Cubic Mn6FeGaC2 from first principles

Mn6FeGaC2 was modelled from Mn6FeGaN2 (Fm-3m; itself a constructed crystal) by replacing N by C.

PBEsol: plane-wave DFT (Quantum ESPRESSO), gave the structure
HSE06: hybrid DFT (VASP), at the PBEsol geometry
MACE-MPA-0: machine-learned potential, relaxed for itself

Computing times, on virtual CPUs of a shared Intel Xeon server
Method | k-points | One run
PBEsol (Quantum ESPRESSO) | 7×7×7 | 4.1 min on 8 CPUs
r2SCAN (VASP) | 7×7×7 | not given
rMS-RPBEl (VASP) | 7×7×7 | not given
HSE06 (VASP) | 6×6×6 | not given
MACE-MPA-0 | n/a | under 1 s on 1 CPU
PBEsol+DMFT (w2dynamics) | 14×14×14 | not given
One run is the wall time to compute the 10-atom cell from scratch, at fixed geometry with those k-points, plus any analysis of its bands, orbitals and charges, which differs between methods. HSE06 (VASP) takes its exact exchange from every second k-point along each axis. DMFT's k-points and times are for primitive cells, which can have fewer atoms, and one run covers its bands and all the iterations of its loop.

The formation energy's elemental references include diamond-cubic C and antiferromagnetic fcc Mn. HSE06 tends to make a metal's bands too wide and its moments too large, so a GGA is often nearer to measurement. The density of states is a broadened average over interpolated bands, and can be 20% or more from the value at the Fermi level itself. The spins were started parallel, and another order may lie lower.

The crystal is cubic (Fm-3m). Its primitive cell in extended XYZ format, in Å:
10
Lattice="0 3.7857 3.7857 3.7857 0 3.7857 3.7857 3.7857 0" pbc="T T T"
C 1.893 1.893 1.893
C 5.679 5.679 5.679
Mn 0 1.893 1.893
Mn 1.893 3.786 1.893
Mn 3.786 1.893 1.893
Mn 1.893 0 1.893
Mn 1.893 1.893 3.786
Mn 1.893 1.893 0
Fe 0 0 0
Ga 3.786 3.786 3.786

At 0 K, MACE-MPA-0 finds it unstable, with imaginary vibration at the zone centre (down to 50i cm⁻¹).

Property | PBEsol | HSE06 | MACE-MPA-0
Formation energy (eV/atom) | −0.029 | n/a | −0.070
Spin moment per atom (μB) | 1.47 | 2.20 | n/a
Volume per atom (Å³) | 10.85 | n/a | 11.08
Bulk modulus (GPa) | n/a | n/a | 130
Density of states at E_F (states/eV per atom) | 0.88 | 0.27 | n/a

It has no band gap in PBEsol, and the states at the Fermi level are mainly Mn d. It has none in HSE06 either. Dynamical mean-field theory (PBEsol+DMFT in w2dynamics; U = 7.2 eV and J = 0.82 eV on Fe d; U = 6.8 eV and J = 0.76 eV on Mn d) describes the paramagnet at 600 K. Such results depend on U and J. The paramagnet is a metal whose quasiparticles are damped, so its mass enhancement is rough. It has a mass enhancement of 3.4 and unscreened d moments of up to 2.2 μB.